Relaxed surfaces of RbAuSe2O8 (C2/m)

Miller indices refer to the conventional cell with roughly a = 10.8 Å, b = 5.2 Å, c = 7.4 Å, beta = 116.5°. A slab's termination, or an adsorbate's site, needn't be the most stable one. Unless it was free, the lattice is the bulk crystal's, which may come from another functional.

A (001) slab (4 Au, 32 O, 4 Rb and 8 Se atoms), relaxed in r2SCAN+rVV10:
48
Lattice="5.9763 0 0 -1.2594 9.5137 0 0 0 29.1221" pbc="T T F"
Rb -1.217 9.465 8.298
O 2.132 1.777 9.023
O 4.565 6.726 9.041
O 4.622 2.13 9.923
O -0.176 4.536 9.93
O 1.031 6.916 9.974
O 2.267 9.276 9.986
Se 3.1 1.411 10.254
Se -0.499 6.184 10.252
O 2.787 4.528 10.771
O -0.764 9.283 10.891
Au -0.274 3.103 11.311
Au 2.125 7.828 11.361
O 2.608 1.68 11.76
O 4.962 6.413 11.762
Se 2.371 4.728 12.308
Se 0.011 0.011 12.409
O 5.586 1.655 12.694
O 0.827 4.043 12.676
O 2.019 6.371 12.711
O 3.222 8.778 12.745
O 3.362 4.217 13.469
O -0.251 9.068 13.582
Rb -0.568 6.172 14.539
Rb 3.078 1.472 14.583
O 1.502 8.09 15.54
O 5.125 3.427 15.653
O 0.492 1.273 16.411
O 1.684 3.602 16.446
O 2.901 5.99 16.428
O 4.006 8.38 16.377
Se 2.5 7.633 16.713
Se 0.14 2.916 16.815
O 3.525 1.231 17.36
O -0.097 5.964 17.362
Au 2.785 4.542 17.811
Au -0.873 9.331 17.761
O 2.016 7.875 18.231
O -0.276 3.116 18.351
Se 3.01 1.46 18.87
Se -0.589 6.233 18.869
O 1.48 0.728 19.148
O -1.016 7.882 19.136
O 2.686 3.108 19.192
O 3.866 5.514 19.199
O 3.922 0.918 20.081
O 0.379 5.867 20.1
Rb 2.468 7.693 20.824

A (001) slab (6 Au, 48 O, 6 Rb and 12 Se atoms), relaxed in r2SCAN+rVV10 with the first 26 atoms held:
72
Lattice="5.9763 0 0 -1.2594 9.5137 0 0 0 35.7332" pbc="T T F"
Rb 3.064 1.444 14.561
Rb -0.554 6.201 14.561
O 5.129 3.383 15.622
O 1.511 8.14 15.622
O 0.526 1.217 16.455
O 1.709 3.602 16.455
O 2.885 5.973 16.455
O 4.067 8.358 16.455
Se 0.151 2.888 16.813
Se 2.51 7.645 16.813
O 3.517 1.22 17.367
O -0.101 5.976 17.367
Au 2.788 4.544 17.867
Au -0.83 9.301 17.867
O -0.3 3.112 18.367
O 2.059 7.869 18.367
Se 3.065 1.443 18.92
Se -0.552 6.2 18.92
O 1.508 0.73 19.278
O 2.69 3.115 19.278
O 3.866 5.487 19.278
O -0.927 7.872 19.278
O 4.064 0.948 20.111
O 0.446 5.705 20.111
Rb 0.152 2.888 21.172
Rb 2.511 7.644 21.172
Rb -1.204 9.45 8.301
O 2.148 1.767 9.021
O 4.572 6.712 9.05
O 4.634 2.121 9.932
O -0.164 4.526 9.943
O 1.037 6.909 9.981
O 2.278 9.265 9.99
Se 3.113 1.401 10.255
Se -0.492 6.174 10.262
O 2.795 4.522 10.783
O -0.761 9.274 10.894
Au -0.263 3.092 11.323
Au 2.131 7.818 11.368
O 2.615 1.669 11.76
O 4.97 6.405 11.773
Se 2.379 4.722 12.32
Se -1.241 9.513 12.413
O 5.598 1.642 12.705
O 0.838 4.03 12.69
O 2.02 6.365 12.719
O 3.229 8.768 12.752
O 3.373 4.214 13.48
O -0.24 9.049 13.58
O 5.815 0.039 22.153
O 2.202 4.874 22.253
O 2.346 0.321 22.982
O 3.555 2.723 23.014
O 4.737 5.059 23.044
O -0.023 7.446 23.028
Se -0.42 9.089 23.32
Se 3.196 4.367 23.413
O 0.605 2.683 23.961
O 2.96 7.419 23.973
Au 3.444 1.27 24.365
Au -0.138 5.996 24.41
O -0.9 9.327 24.839
O 2.781 4.566 24.95
Se 0.091 2.914 25.471
Se 2.462 7.687 25.478
O 2.037 9.337 25.743
O 4.539 2.179 25.752
O -0.237 4.562 25.79
O 0.941 6.967 25.801
O 1.003 2.377 26.683
O 3.427 7.321 26.712
Rb -0.456 9.152 27.432
